Relaxed structures from a DFT study of C on O's site next to S on O's site in HfO2 (P21/c); on the O site with 4 Hf at 2.14 to 2.25 Å and the O site with 3 Hf at 2.04 to 2.14 Å

They can include metastable forms, forms that only their symmetry keeps from distorting, and reference structures, such as a clean host or a free molecule. Many lattices were held, and may come from another functional. Learned potentials proposed many of the starting structures, and made any amorphous part.

A supercell with the defect (1 C, 48 Hf, 94 O and 1 S atoms, charge -2), relaxed in r2SCAN:
144
Lattice="-4.2489 10.3633 -5.2169 4.2489 10.3633 5.2169 11.0918 -5.1816 -5.2374" pbc="T T T"
Hf 7.707 5.348 -8.988
O 6.151 6.512 -7.955
O 6.633 3.865 -7.673
O 6.656 9.015 -7.733
O 8.487 0.869 -7.044
O 8.489 6.039 -7.012
O 3.352 6.08 -7.01
O 8.455 11.203 -7.039
Hf 5.075 4.986 -6.758
Hf 5.082 10.145 -6.754
Hf 7.297 2.38 -6.338
Hf 7.3 7.53 -6.333
Hf 2.144 7.578 -6.305
O 9.031 3.455 -6.058
O 9.007 -1.702 -6.037
O 3.908 3.468 -6.045
O 3.9 8.643 -6.044
O 9.014 8.613 -6.035
O 10.821 -3.822 -5.375
O 5.734 1.273 -5.353
O 10.833 1.262 -5.355
O 0.676 6.352 -5.286
O 5.729 6.449 -5.337
O 10.847 6.42 -5.345
O 10.734 11.487 -5.303
O 5.689 11.616 -5.338
O 0.662 11.681 -5.344
O 6.219 3.943 -5.104
O 6.226 9.113 -5.129
O 1.12 9.155 -5.094
O -2.16 12.06 -4.451
O 8.053 1.746 -4.437
O 2.924 6.934 -4.401
O 8.035 6.912 -4.406
O 2.94 12.114 -4.397
O 8.004 12.074 -4.435
Hf 9.785 -2.383 -4.154
Hf 4.651 2.841 -4.165
Hf 9.769 2.819 -4.152
Hf 4.656 7.992 -4.152
Hf 9.782 13.222 -4.161
Hf -0.466 7.94 -4.112
Hf 9.769 7.979 -4.141
Hf -0.472 13.162 -4.146
Hf 4.678 13.173 -4.126
Hf 6.908 0.218 -3.746
Hf 11.969 0.221 -3.72
Hf 1.766 5.382 -3.698
Hf 6.869 5.403 -3.697
Hf 11.993 5.386 -3.69
Hf 1.769 10.582 -3.696
Hf 6.878 10.58 -3.713
Hf 11.976 10.568 -3.72
Hf 6.865 15.778 -3.694
O 8.625 -0.832 -3.454
O 3.499 14.705 -3.461
O 8.583 4.321 -3.43
O 3.512 4.357 -3.436
O -1.593 9.483 -3.449
O 3.5 9.516 -3.437
O 8.598 9.498 -3.432
O 8.555 14.688 -3.398
O 5.378 1.418 -2.766
O 10.401 1.335 -2.745
O 0.185 6.507 -2.717
O 5.302 6.529 -2.725
O 10.391 6.517 -2.731
O 0.191 11.673 -2.735
O 5.305 11.695 -2.722
O 10.431 11.699 -2.722
O 5.313 16.872 -2.723
O 5.888 -1.278 -2.538
O 0.686 3.849 -2.498
O 10.877 3.848 -2.517
O 5.798 3.881 -2.49
O 0.702 9.013 -2.495
O 5.799 9.018 -2.518
O 10.904 9.023 -2.519
O 0.634 14.156 -2.518
O 5.774 14.209 -2.495
O 2.559 0.874 -1.835
O 7.613 0.878 -1.808
O 2.498 6.05 -1.801
O 7.601 6.025 -1.782
O 12.702 6.058 -1.807
O 2.497 11.199 -1.793
O 7.604 11.214 -1.787
O 2.329 16.138 -1.729
Hf 4.371 -0.01 -1.62
Hf -0.895 4.957 -1.522
Hf 4.23 4.984 -1.516
Hf 9.352 4.987 -1.526
Hf -0.894 10.143 -1.538
Hf 4.237 10.141 -1.538
Hf 9.336 10.147 -1.529
Hf -0.92 15.277 -1.531
Hf 4.168 15.319 -1.517
S 3.317 18.605 -1.381
Hf 1.333 2.36 -1.097
Hf 6.492 2.433 -1.088
Hf 11.543 2.365 -1.095
Hf 1.319 7.556 -1.087
Hf 6.446 7.562 -1.091
Hf 11.548 7.557 -1.093
Hf 1.322 12.715 -1.084
Hf 6.432 12.751 -1.091
Hf 1.053 17.893 -1.069
O 3.058 3.466 -0.827
O 8.19 3.466 -0.818
O 13.157 3.496 -0.839
O 3.052 8.634 -0.828
O 8.193 8.584 -0.85
O 3.09 13.723 -0.833
O 4.868 6.445 -0.114
O 9.972 6.456 -0.109
O 4.883 11.591 -0.114
O 0.253 3.945 0.1
O 5.364 3.941 0.112
O 10.461 3.941 0.109
O 0.246 9.101 0.112
O 5.382 9.106 0.06
O 10.479 9.121 0.085
O 0.264 14.232 0.11
O 5.351 14.258 0.117
C 0.238 19.454 0.066
O 2.056 6.896 0.798
O 12.288 6.926 0.808
O 2.075 12.064 0.813
O 7.143 12.186 0.818
O 2.068 17.231 0.794
O 7.147 6.956 0.864
Hf 3.786 7.994 1.06
Hf 8.88 8.025 1.12
Hf 3.799 13.144 1.092
Hf 6.038 10.569 1.486
Hf 6.001 5.388 1.552
O 7.902 9.758 1.553
O 2.578 4.285 1.786
O 2.579 9.462 1.795
O 2.617 14.653 1.796
O 4.34 6.492 2.485
O 4.479 11.694 2.494
O 4.915 9.012 2.587
Hf 3.396 10.122 3.72
